Relaxed surfaces of MgLi7SiGe3Cu4 (P-43m)

Miller indices refer to the conventional cell with roughly a = 5.9 Å. A slab's termination, or an adsorbate's site, needn't be the most stable one. Unless it was free, the lattice is the bulk crystal's, which may come from another functional.

A (111) slab (12 Cu, 9 Ge, 21 Li, 3 Mg and 3 Si atoms), relaxed in r2SCAN+rVV10 with the first 16 atoms held:
48
Lattice="8.3658 0 0 4.1829 7.245 0 0 0 23.8084" pbc="T T F"
Li 8.366 4.83 10.575
Li 2.17 1.253 10.704
Li 6.196 1.253 10.704
Li 4.183 4.739 10.704
Si 4.183 2.415 11.525
Ge 8.366 2.415 11.525
Ge 6.274 6.038 11.525
Ge 10.457 6.038 11.525
Cu 4.183 0.084 12.349
Cu 2.164 3.58 12.349
Cu 6.201 3.58 12.349
Cu 0 0 12.469
Li 2.091 1.208 13.233
Li 6.274 1.208 13.233
Li 4.183 4.83 13.233
Mg 8.366 4.83 13.233
Li 0 0 6.905
Li 4.183 0.035 7.021
Li 2.122 3.605 7.021
Li 6.244 3.605 7.021
Ge 2.1 1.212 8.136
Ge 6.266 1.212 8.136
Ge 4.183 4.82 8.136
Si 8.366 4.83 8.093
Cu 8.366 2.485 8.528
Cu 6.335 6.003 8.528
Cu 10.397 6.003 8.528
Cu 4.183 2.415 8.951
Mg 0 0 9.697
Li 6.316 3.647 9.7
Li 10.415 3.647 9.7
Li 8.366 7.197 9.7
Li 4.183 2.415 14.089
Li 8.366 2.322 14.245
Li 6.194 6.084 14.245
Li 10.538 6.084 14.245
Si 0 0 15.325
Ge 6.278 3.624 15.323
Ge 10.454 3.624 15.323
Ge 8.366 7.241 15.323
Cu 2.048 1.182 15.654
Cu 6.318 1.182 15.654
Cu 8.366 4.83 15.722
Cu 4.183 4.881 15.654
Mg 4.183 2.415 16.788
Li 8.366 2.387 16.816
Li 6.25 6.052 16.816
Li 10.482 6.052 16.816

A (111) slab (24 Cu, 18 Ge, 42 Li, 6 Mg and 6 Si atoms), relaxed in r2SCAN+rVV10 with the first 40 atoms held:
96
Lattice="8.3658 0 0 0 14.4901 0 0 0 24.566" pbc="T T F"
Li 4.183 2.415 10.575
Li 0 9.66 10.575
Li 0 2.506 10.704
Li 2.013 5.992 10.704
Li 6.353 5.992 10.704
Li 4.183 9.751 10.704
Li 2.17 13.237 10.704
Li 6.196 13.237 10.704
Ge 2.091 1.208 11.525
Ge 6.274 1.208 11.525
Si 0 4.83 11.525
Ge 4.183 4.83 11.525
Ge 2.091 8.453 11.525
Ge 6.274 8.453 11.525
Ge 0 12.075 11.525
Si 4.183 12.075 11.525
Cu 2.019 3.665 12.349
Cu 6.347 3.665 12.349
Cu 0 7.161 12.349
Cu 2.164 10.91 12.349
Cu 6.201 10.91 12.349
Cu 4.183 14.406 12.349
Cu 0 0 12.469
Cu 4.183 7.245 12.469
Li 0 2.415 13.233
Mg 4.183 2.415 13.233
Li 2.091 6.038 13.233
Li 6.274 6.038 13.233
Mg 0 9.66 13.233
Li 4.183 9.66 13.233
Li 2.091 13.283 13.233
Li 6.274 13.283 13.233
Li 0 4.83 13.991
Li 4.183 12.075 13.991
Li 2.013 1.162 14.119
Li 6.353 1.162 14.119
Li 4.183 4.921 14.119
Li 2.17 8.407 14.119
Li 6.196 8.407 14.119
Li 0 12.166 14.119
Li 0 0.006 6.875
Li 2.078 3.659 7.047
Li 6.287 3.659 7.047
Li 2.134 10.855 7.025
Li 6.232 10.855 7.025
Li 4.183 14.469 7.001
Li 0 7.219 7.072
Ge 0 2.423 8.128
Si 4.183 2.415 8.118
Si 0 9.667 8.122
Ge 2.106 13.281 8.109
Ge 6.26 13.281 8.109
Ge 2.097 6.043 8.19
Ge 6.269 6.043 8.19
Ge 4.183 9.664 8.187
Cu 0 12.02 8.398
Cu 2.149 1.239 8.498
Cu 6.216 1.239 8.498
Cu 4.183 4.732 8.727
Cu 2.011 8.51 8.703
Cu 6.355 8.51 8.703
Cu 0 4.825 8.944
Cu 4.183 12.086 8.951
Mg 4.183 7.252 9.582
Li 4.183 0.052 9.688
Li 2.108 3.554 9.721
Li 6.258 3.554 9.721
Li 0 7.284 9.749
Li 2.018 10.901 9.706
Li 6.348 10.901 9.706
Mg 0 14.474 9.669
Si 0 0 15.133
Ge 4.183 0.01 15.196
Ge 2.081 3.625 15.202
Ge 6.285 3.625 15.202
Si 4.183 7.251 15.22
Ge 0 7.236 15.259
Ge 2.089 10.878 15.265
Ge 6.277 10.878 15.265
Cu 4.183 2.468 15.641
Cu 2.134 6.059 15.596
Cu 6.232 6.059 15.596
Cu 4.183 9.624 15.6
Cu 0 2.318 15.695
Cu 0 9.624 15.675
Cu 2.017 13.335 15.69
Cu 6.348 13.335 15.69
Li 2.237 1.295 16.647
Li 6.129 1.295 16.647
Mg 0 4.786 16.72
Li 4.183 4.868 16.707
Li 2.125 8.432 16.711
Li 6.241 8.432 16.711
Li 0 11.927 16.656
Mg 4.183 12.124 16.727
Li 0 0.027 17.653

A (110) slab (12 Cu, 9 Ge, 21 Li, 3 Mg and 3 Si atoms), relaxed in r2SCAN+rVV10 with the first 16 atoms held:
48
Lattice="5.9155 0 0 0 8.3658 0 0 0 24.8559" pbc="T T F"
Mg 0 0 11.343
Ge 2.958 0 11.343
Li 1.534 2.17 11.343
Cu 4.385 2.164 11.343
Li 0 4.183 11.343
Si 2.958 4.183 11.343
Li 1.534 6.196 11.343
Cu 4.385 6.201 11.343
Ge 0 2.091 13.434
Li 2.958 2.091 13.434
Cu 1.53 4.183 13.361
Li 4.381 4.183 13.356
Ge 0 6.274 13.434
Li 2.958 6.274 13.434
Cu 1.53 0 13.507
Li 4.381 0 13.513
Li 2.161 2.048 5.914
Li 2.161 6.318 5.914
Li 0.124 0 7.102
Mg 0.134 4.183 7.1
Si 3.029 0 7.196
Ge 3.028 4.183 7.151
Cu 4.327 2.048 7.366
Cu 4.327 6.318 7.366
Ge 0.101 2.09 9.129
Ge 0.101 6.276 9.129
Cu 1.549 0 9.215
Li 4.42 0 9.193
Li 2.823 2.094 9.183
Li 2.823 6.272 9.183
Li 4.421 4.183 9.312
Cu 1.525 4.183 9.39
Li 5.864 0 15.464
Li 1.573 2.029 15.497
Cu 4.409 1.997 15.518
Li 1.573 6.337 15.497
Cu 4.409 6.368 15.518
Ge 3.032 4.183 15.637
Mg 5.802 4.183 15.556
Si 3.065 0 15.675
Cu 1.405 0 17.338
Cu 1.421 4.183 17.453
Ge 0.136 2.103 17.606
Li 3.019 2.178 17.649
Li 3.019 6.188 17.649
Ge 0.136 6.262 17.606
Li 4.664 0 17.914
Li 5.125 4.183 18.849

A (211) slab (20 Cu, 15 Ge, 35 Li, 5 Mg and 5 Si atoms), relaxed in r2SCAN+rVV10 with the first 24 atoms held:
80
Lattice="8.3658 0 0 0 10.246 0 0 0 26.3951" pbc="T T F"
Cu 2.164 5.947 11.948
Cu 6.201 5.947 11.948
Li 2.013 0.886 12.035
Li 6.353 0.886 12.035
Li 2.091 3.415 11.99
Li 6.274 3.415 11.99
Ge 2.091 8.538 11.99
Ge 6.274 8.538 11.99
Li 4.183 4.301 13.107
Si 0 1.708 13.198
Ge 4.183 1.708 13.198
Li 0 4.173 13.198
Mg 0 6.831 13.198
Li 4.183 6.831 13.198
Cu 0 9.482 13.198
Cu 4.183 9.362 13.282
Li 2.091 0 14.405
Li 6.274 0 14.405
Cu 2.019 2.532 14.363
Cu 6.347 2.532 14.363
Ge 2.091 5.123 14.405
Ge 6.274 5.123 14.405
Li 2.17 7.717 14.45
Li 6.196 7.717 14.45
Li 2.11 7.064 7.074
Li 6.308 7.686 7.095
Ge 6.255 5.067 7.346
Li 2.31 10.105 7.339
Li 5.362 0.352 7.571
Li 4.376 3.239 8.252
Mg 8.226 3.36 8.259
Li 8.267 0.571 8.351
Cu 8.176 6.041 8.433
Si 0.127 8.37 8.375
Ge 4.114 8.443 8.362
Cu 4.4 6.003 8.538
Ge 2.049 1.695 9.458
Li 2.177 4.281 9.482
Cu 6.427 9.342 9.462
Ge 6.312 1.724 9.583
Li 2.1 6.858 9.631
Cu 1.963 9.352 9.621
Li 6.297 6.924 9.679
Li 6.227 4.317 9.781
Mg 4.208 0.076 10.527
Li 0.004 7.727 10.742
Li 8.345 0.027 10.818
Cu 4.165 2.687 10.789
Ge 0.06 5.109 10.774
Si 4.146 5.123 10.767
Li 4.183 7.631 10.821
Cu 0.001 2.544 10.873
Li 8.351 3.428 15.476
Mg 4.216 3.482 15.492
Li 8.363 0.878 15.603
Li 4.195 0.787 15.671
Cu 0.021 5.882 15.667
Cu 4.145 6.103 15.675
Si 4.167 8.526 15.715
Ge 8.358 8.484 15.808
Cu 2.154 9.394 16.642
Li 6.341 6.84 16.684
Li 2.02 4.137 16.806
Li 6.394 4.231 16.826
Cu 6.17 9.376 16.77
Li 1.953 6.819 16.947
Ge 2.113 1.562 17.062
Ge 6.276 1.631 17.071
Cu 0.044 2.659 17.778
Cu 4.151 2.659 17.827
Ge 4.327 5.038 18.101
Si 8.352 5.036 18.113
Li 4.241 0.107 18.197
Li 4.253 7.568 18.238
Mg 0.08 10.205 18.213
Cu 2.129 5.183 18.93
Cu 6.397 6.022 18.889
Ge 6.685 8.378 18.91
Li 6.327 3.379 19.234
Li 0.464 7.142 19.608

A (221) slab (24 Cu, 18 Ge, 42 Li, 6 Mg and 6 Si atoms), relaxed in r2SCAN+rVV10 with the first 40 atoms held:
96
Lattice="8.3658 0 0 4.1829 12.5488 0 0 0 26.5885" pbc="T T F"
Li 8.366 2.065 10.956
Cu 6.347 8.317 11.031
Cu 10.384 8.317 11.031
Li 4.183 2.013 11.104
Ge 2.091 3.486 11.541
Ge 6.274 3.486 11.541
Mg 4.183 9.76 11.541
Li 8.366 9.76 11.541
Cu 8.366 4.953 11.983
Cu 4.183 4.904 12.12
Li 6.353 11.207 12.053
Li 10.379 11.207 12.053
Ge 0 0 12.527
Si 4.183 0 12.527
Li 2.091 6.274 12.527
Li 6.274 6.274 12.527
Li 8.366 7.643 12.927
Cu 2.164 1.346 13.003
Cu 6.201 1.346 13.003
Li 4.183 7.59 13.076
Li 4.183 2.789 13.513
Mg 8.366 2.789 13.513
Ge 6.274 9.063 13.513
Ge 10.457 9.063 13.513
Li 2.17 4.235 14.024
Li 6.196 4.235 14.024
Cu 8.366 10.53 13.954
Cu 4.183 10.482 14.092
Si 4.183 5.577 14.499
Ge 8.366 5.577 14.499
Li 6.274 11.852 14.499
Li 10.457 11.852 14.499
Li 4.183 0.671 14.899
Li 8.366 0.619 15.047
Cu 6.201 6.923 14.975
Cu 10.53 6.923 14.975
Ge 2.091 2.091 15.485
Ge 6.274 2.091 15.485
Li 4.183 8.366 15.485
Mg 8.366 8.366 15.485
Li 8.367 3.42 7.002
Li 4.183 11.25 7.732
Ge 2.119 4.957 7.766
Ge 6.247 4.956 7.768
Li 2.296 0.076 7.874
Li 6.069 0.076 7.873
Cu 4.184 6.119 8.228
Cu 8.367 5.999 8.294
Li 6.327 7.622 8.516
Li 10.405 7.62 8.516
Si 8.366 1.289 8.583
Ge 4.183 1.457 8.686
Cu 2.003 2.674 8.812
Cu 6.364 2.673 8.811
Li 8.365 9.426 8.827
Li 4.183 9.028 8.977
Mg 4.183 4.017 9.491
Ge 6.216 10.516 9.542
Ge 10.514 10.516 9.542
Li 8.365 4.015 9.631
Cu 8.366 11.853 10.039
Cu 4.184 11.924 10.082
Li 2.034 5.647 10.213
Li 6.329 5.648 10.213
Si 8.364 7.102 10.4
Li 2.092 0.707 10.472
Li 6.276 0.707 10.471
Ge 4.181 7.014 10.508
Cu 4.186 3.566 15.847
Cu 8.37 3.59 15.943
Li 6.187 9.848 16.047
Li 10.544 9.848 16.046
Li 2.093 4.683 16.476
Li 6.278 4.683 16.477
Li 4.184 6.259 16.831
Si 4.183 11.265 16.806
Ge 8.367 11.264 16.799
Cu 6.211 12.54 16.865
Cu 10.524 12.54 16.866
Li 8.367 6.313 17.184
Li 8.366 1.693 17.316
Mg 4.185 1.536 17.546
Ge 6.253 7.765 17.715
Ge 10.48 7.766 17.716
Cu 4.185 9.096 17.785
Cu 8.367 8.977 17.853
Si 8.368 4.159 18.329
Ge 4.184 4.226 18.463
Li 6.346 10.438 18.499
Li 10.388 10.439 18.498
Cu 2.004 5.476 18.675
Cu 6.368 5.476 18.675
Li 4.186 12.467 19.073
Li 2.025 2.92 19.29
Li 6.344 2.921 19.291
Mg 4.185 6.898 19.371
